Relaxed structures: Hg0.0625Cd0.8125Mg0.125Se/MgTe on CdS0.375Te0.625(001)

Each layer is strained to the substrate's lattice, and an alloy is one quasirandom cell.

Bulk Hg0.0625Cd0.8125Mg0.125Se, strained in its (001) plane (13 Cd, 1 Hg, 2 Mg and 16 Se atoms), relaxed in r2SCAN+rVV10:
32
Lattice="8.8784 0 0 0 8.8784 0 0 0 11.6155" pbc="T T T"
Cd 4.453 -0.001 0.736
Cd 4.452 4.445 0.738
Cd 8.864 4.443 0.746
Hg 8.858 8.875 0.747
Se 2.233 0.003 2.195
Se 2.218 4.443 2.19
Se 6.66 4.482 2.235
Se 6.639 8.824 2.249
Cd 2.203 2.224 3.65
Cd 6.671 2.218 3.639
Mg 6.681 6.646 3.655
Cd 2.213 6.661 3.655
Se 4.492 6.662 5.038
Se 4.439 2.223 5.084
Se 8.875 2.168 5.129
Se 8.837 6.698 5.082
Cd 8.875 4.445 6.513
Cd 4.441 4.457 6.52
Cd 4.443 8.869 6.527
Mg 8.876 8.855 6.51
Se 6.709 0.002 7.93
Se 2.172 8.878 7.923
Se 2.218 4.444 7.973
Se 6.659 4.442 7.981
Cd 2.219 2.205 9.419
Cd 6.659 2.206 9.418
Cd 2.219 6.678 9.418
Cd 6.657 6.677 9.418
Se 4.442 2.219 10.887
Se 8.875 2.233 10.887
Se 8.877 6.646 10.876
Se 4.439 6.664 10.879

Bulk MgTe, strained in its (001) plane (MgTe), relaxed in r2SCAN+rVV10:
{"group": "C2", "cell": {"a": 6.278, "b": 6.278, "c": 4.58, "beta": 133.26}, "sites": [["Mg", "2b", 0, 0.8749, 0.5], ["Te", "2a", 0, 0.1251, 0]]}

A superlattice of the two layers (19 Cd, 2 Hg, 27 Mg, 24 Se and 24 Te atoms), relaxed in r2SCAN:
96
Lattice="8.8784 0 0 0 8.8784 0 0 0 37.4103" pbc="T T T"
Cd 4.454 4.448 0.72
Cd 8.862 4.446 0.715
Cd 4.452 8.87 0.703
Hg 8.853 8.866 0.655
Se 2.212 4.443 2.183
Se 6.665 4.491 2.233
Se 6.651 8.822 2.22
Se 2.218 8.875 2.165
Cd 2.199 2.213 3.636
Cd 6.677 2.212 3.627
Mg 6.677 6.66 3.645
Cd 2.202 6.667 3.65
Se 4.491 6.661 5.033
Se 4.44 2.218 5.076
Se 8.876 2.166 5.134
Se 8.826 6.711 5.089
Cd 8.874 4.45 6.518
Cd 4.442 4.451 6.52
Cd 4.444 8.867 6.529
Mg 8.876 8.865 6.526
Se 6.711 0 7.946
Se 2.171 8.874 7.936
Se 2.219 4.441 7.985
Se 6.658 4.439 7.996
Cd 2.218 2.202 9.439
Cd 6.661 2.203 9.441
Cd 2.218 6.674 9.439
Cd 6.66 6.675 9.44
Se 4.441 2.212 10.915
Se 8.877 2.229 10.922
Se 0 6.645 10.912
Se 4.439 6.666 10.907
Cd 4.45 4.442 12.38
Cd 8.867 4.441 12.402
Cd 4.448 8.876 12.392
Hg 8.858 8.873 12.409
Se 2.225 4.44 13.851
Se 6.653 4.488 13.89
Se 6.634 8.831 13.917
Se 2.235 8.877 13.873
Cd 2.222 2.226 15.326
Cd 6.657 2.228 15.312
Cd 2.224 6.653 15.334
Mg 6.66 6.65 15.31
Se 8.821 6.655 16.747
Se 4.443 2.223 16.811
Se 8.875 2.225 16.802
Se 4.501 6.656 16.754
Mg 4.449 4.454 18.129
Mg 8.871 4.454 18.127
Mg 4.45 8.864 18.124
Mg 8.871 8.864 18.118
Te 2.22 4.449 19.771
Te 6.661 4.442 19.792
Te 2.22 8.87 19.766
Te 6.662 8.877 19.789
Mg 2.221 2.219 21.419
Mg 6.661 2.219 21.44
Mg 2.221 6.661 21.437
Mg 6.66 6.661 21.446
Te 0.008 2.22 23.098
Te 4.435 2.22 23.098
Te 0.004 6.66 23.106
Te 4.438 6.66 23.106
Mg 0.003 0.003 24.762
Mg 4.439 0.003 24.762
Mg 0.003 4.438 24.762
Mg 4.439 4.438 24.762
Te 2.22 0.001 26.429
Te 6.66 0.001 26.426
Te 2.22 4.44 26.429
Te 6.66 4.44 26.427
Mg 2.22 2.22 28.088
Mg 6.66 2.22 28.087
Mg 2.22 6.66 28.089
Mg 6.66 6.66 28.088
Te 4.44 2.219 29.75
Te 0.001 2.219 29.753
Te 0.001 6.66 29.755
Te 4.44 6.66 29.753
Mg 0.002 0.002 31.416
Mg 4.438 0.002 31.412
Mg 0.002 4.438 31.413
Mg 4.437 4.438 31.409
Te 2.222 0.006 33.083
Te 6.657 0.003 33.076
Te 2.222 4.432 33.079
Te 6.657 4.436 33.071
Mg 6.649 2.221 34.738
Mg 2.229 6.657 34.733
Mg 6.649 6.657 34.727
Mg 2.229 2.22 34.755
Te 4.447 2.225 36.41
Te 8.87 2.241 36.387
Te 8.876 6.631 36.362
Te 4.441 6.654 36.388
